Computed properties of Cs3PSeS2 (Cm)

Cs3PSeS2 was derived from Cs3PS3 (R3m; itself a constructed crystal) by replacing 33.3% of the S by Se in an ordered pattern, then rearranging the Se and S atoms into a pattern of space group Cm.

VASP relaxed the cell in r2SCAN, with PBE PAW potentials (P, S, Se, Cs_sv), a 450 eV cutoff, Gaussian smearing of 0.02 eV. A copy was also relaxed with the hybrid HSE06 (VASP).

Computing times, on virtual CPUs of a shared Intel Xeon server
Method | k-points | One run
r2SCAN (VASP) | 3×3×3 | not given
r2SCAN (GPAW) | 3×3×3 | 9.1 min on 8 CPUs
SCAN (GPAW) | 3×3×3 | 7.1 min on 2 CPUs
HSE06 (VASP) | 2×2×2 | not given
DD-RSH-CAM (VASP) | 2×2×2 | not given
One run is the wall time to compute the 14-atom cell from scratch, at fixed geometry with those k-points, plus any analysis of its bands, orbitals and charges, which differs between methods. One run of DD-RSH-CAM (VASP) leaves out the run for its permittivity. Semilocal runs correct the energies, forces and stresses of HSE06 (VASP) for a coarse k-mesh, and a single run's time leaves them out.

The formation energy's elemental references include orthorhombic P and the S8 molecule. The HSE06 k-mesh is coarse, which can put its gap about 0.05 eV off.

{"space_group": "Cm (No. 8)", "abc_angstrom": [11.345, 11.032, 7.998], "angles": [90, 92.91, 90], "sites": [["P", "2a", 0.1905, 0, 0.8186], ["P", "2a", 0.6892, 0, 0.3062], ["Se", "4b", 0.1949, 0.1642, 0.6446], ["S", "4b", 0.1948, 0.3465, 0.1469], ["S", "2a", 0.3504, 0, 0.9613], ["S", "2a", 0.8497, 0, 0.4521], ["Cs", "4b", 0.4333, 0.2983, 0.8799], ["Cs", "4b", 0.4332, 0.2037, 0.3649], ["Cs", "2a", 0.1316, 0, 0.2658], ["Cs", "2a", 0.633, 0, 0.7669]]}

At 0 K, the machine-learned potential PET-MAD-S 1.6 finds no imaginary vibration at the zone centre.

Property | Method and value
Band gap (eV) | r2SCAN gives 2.47, HSE06 gives 3.08
Formation energy (eV/atom) | r2SCAN gives −1.100, HSE06 gives −0.995
Volume per atom (Å³) | r2SCAN gives 35.70, HSE06 gives 36.97
Harmonic-mean electron mass (m_e) | r2SCAN gives 0.733

In r2SCAN the gap is indirect; the valence edge is mainly S p and P p. The hybrid DD-RSH-CAM in the program VASP disagrees on the band gap, giving 3.89 eV.